Relaxed structures from a DFT study of an adlayer of NH2 on Si/Ti-terminated C54-TiSi2(131) (axes a < b < c)

They can include metastable forms and reference structures, such as a clean host or a free molecule. Learned potentials proposed many of the starting structures, and made any amorphous part.

A slab (H26N13Si48Ti24), relaxed in rev-vdW-DF2 with the first 36 atoms held:
111
Lattice="11.2998 0 0 -0.3276 9.7828 0 0 0 25" pbc="T T F"
Ti 2.534 0.134 6.02
Si -0.004 1.211 6
Si 8.731 2.317 6.04
Ti 6.192 3.394 6.02
Si 3.653 4.472 6
Si 1.088 5.578 6.04
Ti 9.849 6.655 6.02
Si 7.311 7.733 6
Si 4.746 8.839 6.04
Si 6.667 0.95 6.575
Si 4.103 2.057 6.615
Ti 1.564 3.134 6.596
Si 10.325 4.211 6.575
Si 7.76 5.317 6.615
Ti 5.221 6.395 6.596
Si 2.682 7.472 6.575
Si 0.117 8.578 6.615
Ti 8.879 9.656 6.596
Si 4.083 0.167 8.302
Si 1.518 1.274 8.342
Ti 10.279 2.351 8.322
Si 7.74 3.428 8.302
Si 5.175 4.535 8.342
Ti 2.636 5.612 8.322
Si 0.098 6.689 8.302
Si 8.832 7.796 8.342
Ti 6.294 8.873 8.322
Si 8.189 1.013 8.918
Ti 5.651 2.09 8.898
Si 3.112 3.168 8.878
Si 0.547 4.274 8.918
Ti 9.308 5.351 8.898
Si 6.769 6.428 8.878
Si 4.204 7.535 8.918
Ti 1.666 8.612 8.898
Si 10.427 9.69 8.878
Ti 3.076 1.255 10.558
Si 0.483 2.408 10.579
Si 4.147 5.678 10.603
Ti 10.397 7.79 10.561
Si 7.816 8.935 10.579
Si 5.587 0.229 10.669
Si 9.219 3.512 10.664
Ti 6.701 4.575 10.681
Si 1.587 6.77 10.681
Si 7.157 2.124 11.23
Si 4.562 3.241 11.2
Si 10.806 5.362 11.245
Si 8.272 6.516 11.204
Si 0.61 9.766 11.209
Ti 9.698 1.092 11.297
Ti 2.049 4.342 11.335
Si 3.177 8.619 11.273
Ti 5.725 7.588 11.405
Si 4.548 1.335 12.716
Si 2.011 2.303 12.701
Si 8.308 4.592 12.735
Si 9.412 8.872 12.714
Si 0.578 7.865 12.761
Ti 7.211 0.292 12.976
Ti 10.803 3.511 13.011
Si 5.615 5.644 12.971
Ti 3.161 6.778 13.046
Si 0.005 1.039 13.29
Si 3.628 4.277 13.297
Si 7.419 7.629 13.263
Ti 2.474 0.057 13.674
Si 8.629 2.311 13.737
Ti 6.1 3.188 13.745
Si 0.967 5.516 13.705
Ti 9.809 6.57 13.747
Si 4.644 8.887 13.678
N 8.569 0.749 14.726
N 0.848 3.995 14.742
N 6.186 5.176 14.674
N 4.362 7.468 14.787
N 5.73 9.716 14.837
H 9.491 0.349 14.924
N 0.509 0.416 14.902
N 4.022 3.468 14.863
N 1.94 6.442 14.918
N 9.599 3.198 14.969
H 1.716 3.494 14.954
H 7.165 5.176 14.961
N 7.96 7.382 14.961
H 3.633 2.533 15.065
H 5.215 7.009 15.11
H 6.007 0.906 15.226
H -0.19 9.307 15.247
H 9.436 4.167 15.267
H 1.613 7.351 15.256
H 8.271 8.248 15.411
H 5.57 5.166 15.49
H 6.228 9.11 15.495
N 3.104 0.219 15.59
H 8.061 0.881 15.607
H 0.339 4.164 15.614
H 2.46 5.949 15.647
H 7.492 6.782 15.639
H 3.817 7.795 15.593
H 0.691 1.083 15.66
N 6.484 2.586 15.711
H 10.111 2.673 15.682
H 4.09 4.015 15.731
N 10.307 6.356 15.694
H 4.061 0.266 15.95
H 7.413 2.689 16.13
H -0.084 6.161 16.12
H 2.467 0.293 16.388
H 5.821 2.917 16.42
H 9.677 6.645 16.445

A slab (H28N14Si48Ti24), relaxed in rev-vdW-DF2 with the first 36 atoms held:
114
Lattice="11.2998 0 0 -0.3276 9.7828 0 0 0 25" pbc="T T F"
Ti 2.534 0.134 6.02
Si -0.004 1.211 6
Si 8.731 2.317 6.04
Ti 6.192 3.394 6.02
Si 3.653 4.472 6
Si 1.088 5.578 6.04
Ti 9.849 6.655 6.02
Si 7.311 7.733 6
Si 4.746 8.839 6.04
Si 6.667 0.95 6.575
Si 4.103 2.057 6.615
Ti 1.564 3.134 6.596
Si 10.325 4.211 6.575
Si 7.76 5.317 6.615
Ti 5.221 6.395 6.596
Si 2.682 7.472 6.575
Si 0.117 8.578 6.615
Ti 8.879 9.656 6.596
Si 4.083 0.167 8.302
Si 1.518 1.274 8.342
Ti 10.279 2.351 8.322
Si 7.74 3.428 8.302
Si 5.175 4.535 8.342
Ti 2.636 5.612 8.322
Si 0.098 6.689 8.302
Si 8.832 7.796 8.342
Ti 6.294 8.873 8.322
Si 8.189 1.013 8.918
Ti 5.651 2.09 8.898
Si 3.112 3.168 8.878
Si 0.547 4.274 8.918
Ti 9.308 5.351 8.898
Si 6.769 6.428 8.878
Si 4.204 7.535 8.918
Ti 1.666 8.612 8.898
Si 10.427 9.69 8.878
Ti 6.728 4.524 10.541
Si 5.57 0.244 10.639
Si 0.49 2.413 10.599
Si 4.138 5.672 10.563
Si 7.803 8.961 10.605
Ti 3.048 1.302 10.676
Si 9.233 3.491 10.663
Si 1.571 6.751 10.669
Ti 10.355 7.83 10.676
Si 4.603 3.266 11.199
Si 8.211 6.519 11.169
Si 3.178 8.614 11.181
Si 0.608 9.762 11.195
Si 7.149 2.106 11.262
Si 10.8 5.373 11.251
Ti 5.715 7.614 11.291
Ti 9.708 1.085 11.424
Ti 2.054 4.322 11.37
Si 4.706 1.317 12.683
Si 8.174 4.633 12.688
Si 5.7 5.61 12.665
Si 0.639 7.845 12.732
Si 1.996 2.344 12.928
Ti 7.156 0.254 13.043
Ti 10.837 3.526 12.996
Ti 3.19 6.809 12.969
Si 9.278 8.919 12.954
Si 3.711 4.363 13.245
Si 7.289 7.545 13.288
Si 0.029 1.064 13.452
Ti 2.205 9.693 13.607
Si 8.556 2.39 13.65
Ti 6.102 3.367 13.69
Si 0.972 5.568 13.685
Ti 9.749 6.471 13.747
Si 4.679 8.776 13.692
N 2.682 1.832 14.612
N 9.828 8.417 14.63
N 0.783 4.08 14.749
N 4.538 7.268 14.745
N 8.317 0.954 14.766
H 3.664 1.972 14.85
N 9.563 3.278 14.823
N 4.24 4.128 14.948
N 2.039 6.37 14.868
N 7.673 6.749 14.87
H 10.774 8.619 14.947
H 1.674 3.672 15.034
H 5.44 6.844 14.986
N 5.54 9.716 14.966
H 9.249 0.703 15.132
H 7.301 5.812 15.081
H 2.011 7.359 15.128
H 5.64 0.897 15.225
H 9.468 4.251 15.169
N 11.207 1.067 15.29
H 2.084 1.795 15.441
H 4.568 4.996 15.38
H 9.179 8.604 15.4
H 2.574 5.814 15.535
H 7.739 1.27 15.553
H 0.215 1.992 15.613
H 9.96 2.702 15.566
N 6.7 3.39 15.621
H 3.776 3.545 15.643
H 0.221 4.321 15.575
H 4.041 7.522 15.607
N 2.006 9.148 15.622
H 0.587 0.398 15.683
N 10.171 5.916 15.722
H 7.775 7.303 15.729
H 6.046 9.244 15.719
H 7.647 3.344 16.004
H -0.19 6.105 16.091
H 1.513 8.484 16.226
H 2.53 9.747 16.27
H 6.062 3.608 16.39
H 9.528 6.316 16.412

A slab (H28N14Si48Ti24), relaxed in rev-vdW-DF2 with the first 36 atoms held:
114
Lattice="11.2998 0 0 -0.3276 9.7828 0 0 0 25" pbc="T T F"
Ti 2.534 0.134 6.02
Si -0.004 1.211 6
Si 8.731 2.317 6.04
Ti 6.192 3.394 6.02
Si 3.653 4.472 6
Si 1.088 5.578 6.04
Ti 9.849 6.655 6.02
Si 7.311 7.733 6
Si 4.746 8.839 6.04
Si 6.667 0.95 6.575
Si 4.103 2.057 6.615
Ti 1.564 3.134 6.596
Si 10.325 4.211 6.575
Si 7.76 5.317 6.615
Ti 5.221 6.395 6.596
Si 2.682 7.472 6.575
Si 0.117 8.578 6.615
Ti 8.879 9.656 6.596
Si 4.083 0.167 8.302
Si 1.518 1.274 8.342
Ti 10.279 2.351 8.322
Si 7.74 3.428 8.302
Si 5.175 4.535 8.342
Ti 2.636 5.612 8.322
Si 0.098 6.689 8.302
Si 8.832 7.796 8.342
Ti 6.294 8.873 8.322
Si 8.189 1.013 8.918
Ti 5.651 2.09 8.898
Si 3.112 3.168 8.878
Si 0.547 4.274 8.918
Ti 9.308 5.351 8.898
Si 6.769 6.428 8.878
Si 4.204 7.535 8.918
Ti 1.666 8.612 8.898
Si 10.427 9.69 8.878
Si 5.588 0.228 10.645
Si 0.5 2.421 10.57
Si 4.132 5.68 10.627
Si 7.81 8.92 10.572
Ti 3.04 1.322 10.693
Si 9.238 3.499 10.668
Ti 6.684 4.601 10.716
Si 1.603 6.754 10.651
Ti 10.356 7.874 10.676
Si 10.821 5.417 11.144
Si 0.938 0.028 11.217
Ti 9.716 1.041 11.237
Si 7.202 2.173 11.206
Si 4.572 3.265 11.237
Si 8.257 6.517 11.234
Si 3.18 8.642 11.192
Ti 5.757 7.542 11.316
Ti 2.057 4.336 11.402
Si 4.704 1.284 12.724
Si 8.355 4.494 12.739
Si 0.694 7.861 12.65
Ti 10.825 3.575 12.841
Ti 7.221 0.342 12.853
Si 1.926 2.374 12.929
Si 9.324 8.966 12.912
Si 5.671 5.673 13.027
Ti 3.178 6.885 13.045
Si 4.757 8.797 13.352
Si 11.136 1.225 13.507
Si 3.665 4.413 13.474
Ti 9.823 6.519 13.547
Si 7.327 7.691 13.455
Ti 6.127 3.205 13.561
Si 0.955 5.53 13.603
Ti 2.191 9.761 13.586
Si 8.776 2.675 14.231
N 2.567 1.89 14.579
N 9.966 8.42 14.565
N 8.088 0.999 14.67
N 0.433 4.151 14.745
N 6.316 5.067 14.687
N 1.835 6.491 14.843
N 4.377 7.778 14.784
H 3.504 2.159 14.891
H 10.899 8.716 14.863
H 7.25 5.382 14.971
H 1.274 7.294 15.117
H 8.857 0.532 15.173
H 1.282 3.785 15.196
H 5.247 7.437 15.239
N 11.005 1.174 15.322
H 7.332 1.256 15.327
N 3.457 4.399 15.302
N 7.106 7.733 15.266
H 9.309 8.512 15.347
H 1.902 1.967 15.353
N 5.664 2.37 15.394
H 11.125 4.597 15.443
N 9.577 5.975 15.438
H 3.75 8.255 15.442
H 5.668 5.246 15.46
H 5.327 1.423 15.603
N 1.991 9.28 15.597
H 11.193 2.118 15.679
H 4.057 3.678 15.716
H 3.79 5.299 15.666
H 2.135 5.953 15.66
H 7.054 8.671 15.669
H 0.346 0.516 15.784
H 9.336 5.033 15.804
H 7.806 7.163 15.755
N 8.816 3.299 15.932
H 9.805 6.593 16.224
H 1.956 8.432 16.169
H 2.436 0.26 16.271
H 5.793 2.849 16.294
H 7.874 3.387 16.324
H 9.33 2.65 16.535

A slab (H28N14Si48Ti24), relaxed in rev-vdW-DF2 with the first 36 atoms held:
114
Lattice="11.2998 0 0 -0.3276 9.7828 0 0 0 25" pbc="T T F"
Ti 2.534 0.134 6.02
Si -0.004 1.211 6
Si 8.731 2.317 6.04
Ti 6.192 3.394 6.02
Si 3.653 4.472 6
Si 1.088 5.578 6.04
Ti 9.849 6.655 6.02
Si 7.311 7.733 6
Si 4.746 8.839 6.04
Si 6.667 0.95 6.575
Si 4.103 2.057 6.615
Ti 1.564 3.134 6.596
Si 10.325 4.211 6.575
Si 7.76 5.317 6.615
Ti 5.221 6.395 6.596
Si 2.682 7.472 6.575
Si 0.117 8.578 6.615
Ti 8.879 9.656 6.596
Si 4.083 0.167 8.302
Si 1.518 1.274 8.342
Ti 10.279 2.351 8.322
Si 7.74 3.428 8.302
Si 5.175 4.535 8.342
Ti 2.636 5.612 8.322
Si 0.098 6.689 8.302
Si 8.832 7.796 8.342
Ti 6.294 8.873 8.322
Si 8.189 1.013 8.918
Ti 5.651 2.09 8.898
Si 3.112 3.168 8.878
Si 0.547 4.274 8.918
Ti 9.308 5.351 8.898
Si 6.769 6.428 8.878
Si 4.204 7.535 8.918
Ti 1.666 8.612 8.898
Si 10.427 9.69 8.878
Ti 6.726 4.52 10.54
Si 5.569 0.243 10.644
Si 0.483 2.418 10.598
Si 4.134 5.673 10.566
Si 7.804 8.96 10.604
Ti 3.049 1.305 10.678
Si 9.229 3.488 10.662
Si 1.571 6.752 10.665
Ti 10.351 7.831 10.672
Si 4.598 3.267 11.217
Si 10.795 5.37 11.248
Si 8.211 6.513 11.17
Si 3.179 8.616 11.182
Si 0.6 9.771 11.173
Si 7.148 2.104 11.265
Ti 5.716 7.613 11.291
Ti 9.707 1.083 11.428
Ti 2.048 4.326 11.372
Si 4.717 1.313 12.693
Si 8.174 4.623 12.689
Si 5.695 5.607 12.659
Si 0.634 7.858 12.709
Si 1.985 2.348 12.909
Ti 7.159 0.25 13.049
Ti 10.831 3.515 12.997
Ti 3.164 6.84 13.003
Si 9.283 8.915 12.957
Si 3.697 4.386 13.253
Si 7.293 7.54 13.278
Si 0.041 1.045 13.461
Ti 2.242 9.71 13.593
Si 8.557 2.387 13.66
Ti 6.096 3.373 13.697
Si 0.965 5.553 13.668
Ti 9.743 6.463 13.735
Si 4.68 8.752 13.722
N 2.647 1.868 14.584
N 9.824 8.399 14.634
N 4.573 7.211 14.745
N 8.327 0.949 14.77
H 3.629 1.969 14.842
N 9.577 3.26 14.832
N 0.786 4.083 14.751
N 1.971 6.46 14.868
N 7.675 6.738 14.856
H 5.487 6.785 14.929
H 1.677 3.676 15.029
N 4.226 4.133 14.953
H 10.77 8.581 14.962
N 5.591 9.684 14.954
H 9.258 0.689 15.133
H 7.309 5.797 15.066
H 9.501 4.237 15.184
H 1.543 7.314 15.23
H 5.618 0.829 15.264
N 11.237 1.013 15.306
H 2.03 1.839 15.398
H 4.538 5.004 15.39
H 9.173 8.582 15.404
H 7.748 1.255 15.561
H 9.972 2.676 15.569
N 6.702 3.41 15.622
H 3.757 3.547 15.641
H 0.222 4.316 15.577
H 2.43 5.926 15.611
H 4.127 7.405 15.647
N 2.302 9.231 15.589
H 0.559 0.311 15.727
H 0.23 1.924 15.676
N 10.143 5.891 15.72
H 7.779 7.288 15.717
H 6.098 9.2 15.698
H 7.65 3.358 16.002
H 11.07 6.069 16.119
H 2.609 8.391 16.082
H 2.762 0.201 16.272
H 6.065 3.622 16.395
H 9.487 6.284 16.402

A slab (H30N15Si48Ti24), relaxed in rev-vdW-DF2 with the first 36 atoms held:
117
Lattice="11.2998 0 0 -0.3276 9.7828 0 0 0 25" pbc="T T F"
Ti 2.534 0.134 6.02
Si -0.004 1.211 6
Si 8.731 2.317 6.04
Ti 6.192 3.394 6.02
Si 3.653 4.472 6
Si 1.088 5.578 6.04
Ti 9.849 6.655 6.02
Si 7.311 7.733 6
Si 4.746 8.839 6.04
Si 6.667 0.95 6.575
Si 4.103 2.057 6.615
Ti 1.564 3.134 6.596
Si 10.325 4.211 6.575
Si 7.76 5.317 6.615
Ti 5.221 6.395 6.596
Si 2.682 7.472 6.575
Si 0.117 8.578 6.615
Ti 8.879 9.656 6.596
Si 4.083 0.167 8.302
Si 1.518 1.274 8.342
Ti 10.279 2.351 8.322
Si 7.74 3.428 8.302
Si 5.175 4.535 8.342
Ti 2.636 5.612 8.322
Si 0.098 6.689 8.302
Si 8.832 7.796 8.342
Ti 6.294 8.873 8.322
Si 8.189 1.013 8.918
Ti 5.651 2.09 8.898
Si 3.112 3.168 8.878
Si 0.547 4.274 8.918
Ti 9.308 5.351 8.898
Si 6.769 6.428 8.878
Si 4.204 7.535 8.918
Ti 1.666 8.612 8.898
Si 10.427 9.69 8.878
Si 0.489 2.415 10.549
Si 9.231 3.513 10.646
Si 4.126 5.667 10.62
Ti 10.377 7.855 10.59
Si 7.792 8.953 10.572
Si 5.581 0.236 10.706
Ti 3.024 1.294 10.718
Ti 6.683 4.597 10.683
Si 1.625 6.757 10.692
Ti 9.712 1.071 11.146
Si 7.256 2.116 11.122
Si 4.582 3.222 11.163
Si 10.827 5.445 11.173
Si 8.259 6.579 11.207
Si 0.915 0.013 11.253
Ti 5.737 7.557 11.329
Si 3.214 8.63 11.298
Ti 2.054 4.294 11.467
Si 8.394 4.651 12.657
Si 0.571 7.855 12.728
Si 4.624 1.301 12.782
Ti 10.786 3.571 12.807
Si 9.442 8.976 12.784
Si 1.685 2.221 12.95
Si 5.64 5.623 12.968
Ti 7.134 0.43 13.076
Ti 3.284 6.808 13.081
Si 7.386 7.715 13.216
Ti 6.277 3.203 13.296
Si 3.739 4.154 13.462
Si 10.646 1.276 13.625
Si 0.967 5.51 13.646
Ti 9.796 6.626 13.65
Ti 2.141 9.652 13.79
Si 4.613 8.941 14.307
N 7.557 2.009 14.394
Si 8.881 3.125 14.363
N 6.219 4.911 14.648
N 2.113 1.794 14.67
N 0.377 4.153 14.747
N 2.046 6.342 14.817
N 7.969 7.248 14.861
N 4.536 7.274 14.959
H 2.922 2.177 15.15
H 1.038 3.453 15.093
H 7.123 4.913 15.133
H 5.419 6.786 15.115
N 6.185 9.515 15.057
H 1.734 7.273 15.186
H 1.367 1.531 15.322
N 3.696 4.08 15.338
H 5.438 4.872 15.319
N 10.459 0.996 15.38
H 7.288 1.817 15.362
H 8.402 8.004 15.399
H 0.172 8.356 15.357
N 1.055 8.882 15.361
H 11.097 4.522 15.503
H 2.573 5.801 15.505
H 7.573 6.534 15.47
H 6.679 8.751 15.52
N 10.346 6.503 15.647
N 3.542 9.716 15.552
H 10.964 0.182 15.741
H 4.286 3.338 15.733
H 6.32 0.451 15.764
H 2.78 4.008 15.788
H 3.968 7.162 15.803
H 4.17 0.85 15.896
H 10.64 1.809 15.976
N 8.755 3.859 15.994
H -0.01 6.431 16.036
H 9.328 4.71 16.119
H 1.284 9.121 16.335
H 9.761 6.888 16.397
H 3.29 9.138 16.358
H 8.921 3.216 16.774
H 6.617 3.255 16.951
N 5.881 2.638 17.326
H 5.221 3.244 17.821
H 6.325 2.057 18.043

A slab (H30N15Si48Ti24), relaxed in rev-vdW-DF2 with the first 36 atoms held:
117
Lattice="11.2998 0 0 -0.3276 9.7828 0 0 0 25" pbc="T T F"
Ti 2.534 0.134 6.02
Si -0.004 1.211 6
Si 8.731 2.317 6.04
Ti 6.192 3.394 6.02
Si 3.653 4.472 6
Si 1.088 5.578 6.04
Ti 9.849 6.655 6.02
Si 7.311 7.733 6
Si 4.746 8.839 6.04
Si 6.667 0.95 6.575
Si 4.103 2.057 6.615
Ti 1.564 3.134 6.596
Si 10.325 4.211 6.575
Si 7.76 5.317 6.615
Ti 5.221 6.395 6.596
Si 2.682 7.472 6.575
Si 0.117 8.578 6.615
Ti 8.879 9.656 6.596
Si 4.083 0.167 8.302
Si 1.518 1.274 8.342
Ti 10.279 2.351 8.322
Si 7.74 3.428 8.302
Si 5.175 4.535 8.342
Ti 2.636 5.612 8.322
Si 0.098 6.689 8.302
Si 8.832 7.796 8.342
Ti 6.294 8.873 8.322
Si 8.189 1.013 8.918
Ti 5.651 2.09 8.898
Si 3.112 3.168 8.878
Si 0.547 4.274 8.918
Ti 9.308 5.351 8.898
Si 6.769 6.428 8.878
Si 4.204 7.535 8.918
Ti 1.666 8.612 8.898
Si 10.427 9.69 8.878
Si 5.594 0.223 10.637
Si 0.502 2.417 10.561
Si 4.132 5.701 10.613
Si 1.592 6.743 10.625
Si 7.788 8.942 10.601
Ti 3.033 1.309 10.663
Si 9.23 3.48 10.652
Ti 6.694 4.566 10.698
Ti 10.338 7.867 10.668
Si 10.808 5.409 11.131
Si 0.922 0.022 11.213
Si 4.57 3.258 11.182
Si 8.223 6.519 11.242
Si 3.179 8.624 11.196
Ti 9.73 1.043 11.255
Si 7.218 2.12 11.272
Ti 2.054 4.332 11.379
Ti 5.722 7.595 11.398
Si 4.655 1.315 12.634
Si 0.691 7.841 12.613
Si 8.371 4.492 12.708
Ti 10.827 3.561 12.825
Si 1.956 2.371 12.905
Si 5.644 5.643 12.942
Si 9.315 8.973 12.915
Ti 3.138 6.828 13.04
Ti 7.154 0.339 13.057
Si 3.648 4.351 13.436
Si 7.341 7.651 13.424
Si 11.184 1.211 13.465
Ti 9.825 6.522 13.526
Ti 6.14 3.216 13.601
Si 0.944 5.506 13.578
Si 4.633 8.775 13.611
Ti 2.193 9.745 13.577
Si 8.774 2.669 14.22
N 10.015 8.407 14.546
N 2.585 1.869 14.569
N 6.319 5.122 14.589
N 8.333 0.955 14.743
N 0.439 4.114 14.722
N 1.771 6.476 14.847
N 4.357 7.349 14.785
H 10.957 8.699 14.814
H 3.52 2.145 14.871
H 7.273 5.363 14.871
N 5.455 9.765 14.877
H 9.243 0.629 15.124
H 5.199 0.777 15.133
H 1.169 7.242 15.143
H 5.309 7.158 15.144
H 1.301 3.773 15.169
N 11.112 1.129 15.289
H 1.927 1.963 15.347
N 3.445 4.381 15.259
N 7.193 7.638 15.264
H 11.142 4.58 15.418
H 5.689 5.297 15.376
N 9.648 5.965 15.421
H 9.398 8.495 15.359
H 7.702 1.081 15.539
H -0.015 2.075 15.645
N 5.908 2.711 15.592
H 3.791 5.295 15.577
H 2.094 5.929 15.65
H 7.889 6.976 15.638
H 3.798 7.725 15.557
H 7.455 8.563 15.62
N 2.059 9.245 15.559
H 0.485 0.481 15.718
H 4.035 3.674 15.71
H 5.745 9.246 15.71
H 9.375 5.024 15.778
N 8.899 3.321 15.911
H 2.118 8.364 16.072
H 6.005 1.866 16.158
H 9.89 6.572 16.212
H 2.559 0.194 16.255
H 5.959 3.486 16.261
H 7.995 3.233 16.383
H 9.577 2.784 16.46

A slab (H30N15Si48Ti24), relaxed in rev-vdW-DF2 with the first 36 atoms held:
117
Lattice="11.2998 0 0 -0.3276 9.7828 0 0 0 25" pbc="T T F"
Ti 2.534 0.134 6.02
Si -0.004 1.211 6
Si 8.731 2.317 6.04
Ti 6.192 3.394 6.02
Si 3.653 4.472 6
Si 1.088 5.578 6.04
Ti 9.849 6.655 6.02
Si 7.311 7.733 6
Si 4.746 8.839 6.04
Si 6.667 0.95 6.575
Si 4.103 2.057 6.615
Ti 1.564 3.134 6.596
Si 10.325 4.211 6.575
Si 7.76 5.317 6.615
Ti 5.221 6.395 6.596
Si 2.682 7.472 6.575
Si 0.117 8.578 6.615
Ti 8.879 9.656 6.596
Si 4.083 0.167 8.302
Si 1.518 1.274 8.342
Ti 10.279 2.351 8.322
Si 7.74 3.428 8.302
Si 5.175 4.535 8.342
Ti 2.636 5.612 8.322
Si 0.098 6.689 8.302
Si 8.832 7.796 8.342
Ti 6.294 8.873 8.322
Si 8.189 1.013 8.918
Ti 5.651 2.09 8.898
Si 3.112 3.168 8.878
Si 0.547 4.274 8.918
Ti 9.308 5.351 8.898
Si 6.769 6.428 8.878
Si 4.204 7.535 8.918
Ti 1.666 8.612 8.898
Si 10.427 9.69 8.878
Si 5.562 0.209 10.625
Si 0.477 2.444 10.609
Si 9.219 3.47 10.626
Si 4.135 5.705 10.61
Si 1.577 6.731 10.625
Si 7.792 8.966 10.609
Ti 3.03 1.306 10.664
Ti 6.688 4.567 10.664
Ti 10.345 7.829 10.664
Si 0.908 0.007 11.165
Si 7.144 2.093 11.196
Si 4.566 3.267 11.164
Si 10.802 5.354 11.195
Si 8.223 6.529 11.165
Si 3.159 8.615 11.197
Ti 9.711 1.077 11.392
Ti 2.069 4.338 11.392
Ti 5.726 7.599 11.392
Si 4.658 1.335 12.625
Si 8.316 4.595 12.625
Si 0.673 7.857 12.625
Si 2 2.384 12.924
Si 5.657 5.644 12.924
Si 9.314 8.905 12.925
Ti 7.134 0.292 13.015
Ti 10.791 3.553 13.015
Ti 3.149 6.813 13.014
Si 0.027 1.084 13.434
Si 3.684 4.345 13.434
Si 7.341 7.606 13.434
Si 8.611 2.244 13.601
Ti 6.177 3.22 13.592
Si 0.968 5.506 13.601
Ti 9.834 6.481 13.591
Si 4.626 8.766 13.602
Ti 2.192 9.742 13.591
N 2.663 1.857 14.58
N 6.321 5.118 14.579
N 9.978 8.379 14.579
N 8.357 0.823 14.769
N 9.444 3.246 14.839
N 0.715 4.084 14.768
N 1.801 6.506 14.84
N 4.372 7.345 14.769
N 5.459 9.767 14.839
H 3.606 2.136 14.853
H 7.264 5.397 14.851
H 10.921 8.657 14.851
H 9.308 0.629 15.13
H 5.25 0.807 15.104
H 1.666 3.89 15.128
H 8.907 4.069 15.103
H 5.323 7.151 15.129
H 1.265 7.329 15.105
N 11.188 1.093 15.271
N 3.546 4.354 15.272
N 7.203 7.614 15.272
H 2.03 1.999 15.37
H 5.689 5.261 15.37
H 9.345 8.522 15.37
H 7.803 1.206 15.542
H 0.161 4.465 15.541
H 3.818 7.727 15.542
H 0.161 2.034 15.582
N 6.108 2.721 15.588
H 3.818 5.295 15.582
N 9.765 5.983 15.588
H 7.477 8.555 15.582
N 2.124 9.243 15.588
H 0.548 0.432 15.702
H 9.782 2.747 15.666
H 4.205 3.693 15.703
H 2.139 6.006 15.666
H 7.863 6.953 15.703
H 5.798 9.269 15.666
H 6.175 1.859 16.133
H 9.834 5.121 16.132
H 2.193 8.381 16.132
H 2.637 0.213 16.258
H 6.293 3.474 16.259
H 9.951 6.735 16.257

A slab (H30N15Si48Ti24), relaxed in rev-vdW-DF2 with the first 36 atoms held:
117
Lattice="11.2998 0 0 -0.3276 9.7828 0 0 0 25" pbc="T T F"
Ti 2.534 0.134 6.02
Si -0.004 1.211 6
Si 8.731 2.317 6.04
Ti 6.192 3.394 6.02
Si 3.653 4.472 6
Si 1.088 5.578 6.04
Ti 9.849 6.655 6.02
Si 7.311 7.733 6
Si 4.746 8.839 6.04
Si 6.667 0.95 6.575
Si 4.103 2.057 6.615
Ti 1.564 3.134 6.596
Si 10.325 4.211 6.575
Si 7.76 5.317 6.615
Ti 5.221 6.395 6.596
Si 2.682 7.472 6.575
Si 0.117 8.578 6.615
Ti 8.879 9.656 6.596
Si 4.083 0.167 8.302
Si 1.518 1.274 8.342
Ti 10.279 2.351 8.322
Si 7.74 3.428 8.302
Si 5.175 4.535 8.342
Ti 2.636 5.612 8.322
Si 0.098 6.689 8.302
Si 8.832 7.796 8.342
Ti 6.294 8.873 8.322
Si 8.189 1.013 8.918
Ti 5.651 2.09 8.898
Si 3.112 3.168 8.878
Si 0.547 4.274 8.918
Ti 9.308 5.351 8.898
Si 6.769 6.428 8.878
Si 4.204 7.535 8.918
Ti 1.666 8.612 8.898
Si 10.427 9.69 8.878
Si 5.579 0.21 10.649
Si 0.501 2.424 10.552
Si 4.139 5.66 10.613
Si 1.596 6.752 10.635
Si 7.782 8.935 10.562
Ti 3.034 1.303 10.684
Si 9.223 3.501 10.672
Ti 6.689 4.566 10.67
Ti 10.34 7.893 10.669
Ti 9.724 1.063 11.22
Si 7.225 2.12 11.177
Si 4.605 3.217 11.233
Si 10.792 5.467 11.159
Si 8.229 6.539 11.215
Si 3.181 8.612 11.214
Si 0.912 0.049 11.286
Ti 2.049 4.336 11.402
Ti 5.718 7.542 11.406
Si 0.679 7.825 12.625
Si 4.658 1.234 12.7
Si 8.338 4.58 12.692
Ti 10.874 3.619 12.802
Ti 7.103 0.286 12.911
Si 1.905 2.337 12.9
Si 9.28 9.056 12.908
Si 5.646 5.519 12.978
Ti 3.174 6.795 13.032
Si 7.383 7.627 13.266
Si 11.042 1.323 13.517
Si 3.617 4.299 13.47
Ti 6.217 3.037 13.564
Si 0.916 5.556 13.64
Ti 2.224 9.705 13.621
Si 4.684 8.734 13.722
Ti 9.773 6.585 13.756
H 8.51 0.859 14.337
Si 9.017 3.111 14.378
N 7.912 1.724 14.452
N 10.032 8.568 14.514
N 2.49 1.835 14.563
N 0.498 4.139 14.736
N 6.22 4.923 14.669
H -0.275 8.777 14.676
N 1.842 6.512 14.842
N 4.42 7.288 14.833
H 3.403 2.137 14.897
N 7.827 7.156 14.938
N 5.849 9.532 14.855
H 1.376 3.789 15.143
H 7.146 4.802 15.108
H 5.274 6.807 15.125
H 1.363 7.376 15.092
H 5.911 0.651 15.288
N 10.931 1.232 15.325
H 7.399 1.652 15.344
H 1.789 1.911 15.305
N 3.389 4.329 15.29
H 9.524 8.893 15.345
H 5.491 4.782 15.371
H 7.302 6.427 15.417
H -0.106 4.513 15.483
N 5.55 2.415 15.612
H 3.698 5.247 15.626
H 8.047 7.907 15.597
H 6.268 8.912 15.55
N 2.079 9.25 15.611
H 11.104 2.151 15.744
H 4.027 3.636 15.714
H 2.159 6.002 15.67
H 3.914 7.607 15.665
H 0.169 0.526 15.835
N 10.239 6.146 15.785
H 4.842 1.813 16.047
N 8.738 3.757 15.986
H -0.12 6.346 16.137
H 9.341 4.571 16.22
H 2.235 8.414 16.18
H 2.42 0.244 16.278
H 5.963 2.946 16.391
H 9.615 6.66 16.416
H 8.652 3.09 16.754
